Relaxed structures: HfPtGe

Biaxial strain was applied to HfPtGe in the (010) plane. Positive strain is tensile. The atoms and the rest of the lattice relaxed, so that the only stress is the imposed one.

HfPtGe (Pnma), relaxed in vdW-DF3-opt1 (Quantum ESPRESSO):
{"group": "Pnma", "cell": {"a": 6.593, "b": 3.946, "c": 7.643}, "sites": [["Ge", "4c", 0.2496, 0.25, 0.1214], ["Hf", "4c", 0.0295, 0.25, 0.8168], ["Pt", "4c", 0.1439, 0.25, 0.4357]]}

HfPtGe (Pnma), relaxed in r2SCAN+SOC (our DFT code):
{"group": "Pnma", "cell": {"a": 6.627, "b": 3.962, "c": 7.652}, "sites": [["Ge", "4c", 0.2495, 0.75, 0.6211], ["Hf", "4c", 0.0286, 0.25, 0.8171], ["Pt", "4c", 0.1435, 0.25, 0.4351]]}

HfPtGe (Pnma), relaxed in HSE12s (our DFT code):
{"group": "Pnma", "cell": {"a": 6.635, "b": 3.961, "c": 7.646}, "sites": [["Ge", "4c", 0.2484, 0.75, 0.6214], ["Hf", "4c", 0.0281, 0.25, 0.8173], ["Pt", "4c", 0.1438, 0.25, 0.4354]]}

HfPtGe (Pnma), +0.5% biaxial strain in the (010) plane, relaxed in r2SCAN (our DFT code):
{"group": "Pnma", "cell": {"a": 6.669, "b": 3.943, "c": 7.701}, "sites": [["Ge", "4c", 0.2495, 0.75, 0.6212], ["Hf", "4c", 0.0292, 0.25, 0.8174], ["Pt", "4c", 0.1431, 0.25, 0.4344]]}

HfPtGe (Pnma), +0.5% biaxial strain in the (010) plane, relaxed in PBEsol (our DFT code):
{"group": "Pnma", "cell": {"a": 6.616, "b": 3.926, "c": 7.672}, "sites": [["Ge", "4c", 0.2496, 0.75, 0.622], ["Hf", "4c", 0.0299, 0.25, 0.8175], ["Pt", "4c", 0.1429, 0.25, 0.4357]]}

HfPtGe (Pnma), +0.5% biaxial strain in the (010) plane, relaxed in HSE06 (our DFT code):
{"group": "Pnma", "cell": {"a": 6.671, "b": 3.946, "c": 7.69}, "sites": [["Ge", "4c", 0.2492, 0.75, 0.6215], ["Hf", "4c", 0.0289, 0.25, 0.8175], ["Pt", "4c", 0.1433, 0.25, 0.435]]}

HfPtGe (Pnma), +0.5% biaxial strain in the (010) plane, relaxed in HSE12s (our DFT code):
{"group": "Pnma", "cell": {"a": 6.667, "b": 3.943, "c": 7.684}, "sites": [["Ge", "4c", 0.2485, 0.75, 0.6214], ["Hf", "4c", 0.0287, 0.25, 0.8176], ["Pt", "4c", 0.1435, 0.25, 0.4348]]}

HfPtGe (Pnma), +1% biaxial strain in the (010) plane, relaxed in r2SCAN (our DFT code):
{"group": "Pnma", "cell": {"a": 6.702, "b": 3.923, "c": 7.739}, "sites": [["Ge", "4c", 0.2495, 0.75, 0.6213], ["Hf", "4c", 0.0298, 0.25, 0.8178], ["Pt", "4c", 0.1429, 0.25, 0.4337]]}

HfPtGe (Pnma), +1% biaxial strain in the (010) plane, relaxed in PBEsol (our DFT code):
{"group": "Pnma", "cell": {"a": 6.649, "b": 3.906, "c": 7.71}, "sites": [["Ge", "4c", 0.2496, 0.75, 0.6221], ["Hf", "4c", 0.0305, 0.25, 0.8179], ["Pt", "4c", 0.1427, 0.25, 0.435]]}

HfPtGe (Pnma), +1% biaxial strain in the (010) plane, relaxed in HSE06 (our DFT code):
{"group": "Pnma", "cell": {"a": 6.705, "b": 3.927, "c": 7.728}, "sites": [["Ge", "4c", 0.2493, 0.75, 0.6215], ["Hf", "4c", 0.0295, 0.25, 0.8179], ["Pt", "4c", 0.1431, 0.25, 0.4343]]}

HfPtGe (Pnma), +1% biaxial strain in the (010) plane, relaxed in HSE12s (our DFT code):
{"group": "Pnma", "cell": {"a": 6.7, "b": 3.924, "c": 7.722}, "sites": [["Ge", "4c", 0.2486, 0.75, 0.6215], ["Hf", "4c", 0.0293, 0.25, 0.818], ["Pt", "4c", 0.1433, 0.25, 0.4341]]}

HfPtGe (Pnma), +1.5% biaxial strain in the (010) plane, relaxed in r2SCAN (our DFT code):
{"group": "Pnma", "cell": {"a": 6.735, "b": 3.904, "c": 7.777}, "sites": [["Ge", "4c", 0.2496, 0.75, 0.6213], ["Hf", "4c", 0.0305, 0.25, 0.8181], ["Pt", "4c", 0.1427, 0.25, 0.4329]]}

HfPtGe (Pnma), +1.5% biaxial strain in the (010) plane, relaxed in PBEsol (our DFT code):
{"group": "Pnma", "cell": {"a": 6.682, "b": 3.885, "c": 7.748}, "sites": [["Ge", "4c", 0.2494, 0.75, 0.6223], ["Hf", "4c", 0.0311, 0.25, 0.8184], ["Pt", "4c", 0.1426, 0.25, 0.4345]]}

HfPtGe (Pnma), +1.5% biaxial strain in the (010) plane, relaxed in vdW-DF3-opt1 (Quantum ESPRESSO):
{"group": "Pnma", "cell": {"a": 6.694, "b": 3.886, "c": 7.759}, "sites": [["Ge", "4c", 0.2493, 0.25, 0.1217], ["Hf", "4c", 0.0314, 0.25, 0.8179], ["Pt", "4c", 0.1431, 0.25, 0.4337]]}

HfPtGe (Pnma), +1.5% biaxial strain in the (010) plane, relaxed in r2SCAN+SOC (our DFT code):
{"group": "Pnma", "cell": {"a": 6.727, "b": 3.902, "c": 7.767}, "sites": [["Ge", "4c", 0.2496, 0.75, 0.6214], ["Hf", "4c", 0.0305, 0.25, 0.8183], ["Pt", "4c", 0.1427, 0.25, 0.4331]]}

HfPtGe (Pnma), +1.5% biaxial strain in the (010) plane, relaxed in HSE06 (our DFT code):
{"group": "Pnma", "cell": {"a": 6.738, "b": 3.908, "c": 7.767}, "sites": [["Ge", "4c", 0.2493, 0.75, 0.6216], ["Hf", "4c", 0.0301, 0.25, 0.8183], ["Pt", "4c", 0.1429, 0.25, 0.4336]]}

HfPtGe (Pnma), +1.5% biaxial strain in the (010) plane, relaxed in HSE12s (our DFT code):
{"group": "Pnma", "cell": {"a": 6.733, "b": 3.905, "c": 7.76}, "sites": [["Ge", "4c", 0.2486, 0.75, 0.6216], ["Hf", "4c", 0.0299, 0.25, 0.8184], ["Pt", "4c", 0.1431, 0.25, 0.4334]]}

HfPtGe (Pnma), +1.5% biaxial strain in the (010) plane, other dimensions held, relaxed in r2SCAN (our DFT code):
{"group": "Pnma", "cell": {"a": 6.735, "b": 3.962, "c": 7.777}, "sites": [["Ge", "4c", 0.2496, 0.75, 0.6207], ["Hf", "4c", 0.0294, 0.25, 0.8171], ["Pt", "4c", 0.1428, 0.25, 0.4334]]}

HfPtGe (Pnma), +1.5% biaxial strain in the (010) plane, other dimensions held, relaxed in PBEsol (our DFT code):
{"group": "Pnma", "cell": {"a": 6.682, "b": 3.945, "c": 7.748}, "sites": [["Ge", "4c", 0.2495, 0.75, 0.6215], ["Hf", "4c", 0.03, 0.25, 0.8172], ["Pt", "4c", 0.1426, 0.25, 0.4349]]}

HfPtGe (Pnma), +1.5% biaxial strain in the (010) plane, other dimensions held, relaxed in HSE06 (our DFT code):
{"group": "Pnma", "cell": {"a": 6.738, "b": 3.965, "c": 7.767}, "sites": [["Ge", "4c", 0.2493, 0.75, 0.621], ["Hf", "4c", 0.0291, 0.25, 0.8172], ["Pt", "4c", 0.143, 0.25, 0.4341]]}

HfPtGe (Pnma), +1.5% biaxial strain in the (010) plane, other dimensions held, relaxed in HSE12s (our DFT code):
{"group": "Pnma", "cell": {"a": 6.733, "b": 3.961, "c": 7.76}, "sites": [["Ge", "4c", 0.2486, 0.75, 0.621], ["Hf", "4c", 0.0289, 0.25, 0.8173], ["Pt", "4c", 0.1432, 0.25, 0.4339]]}
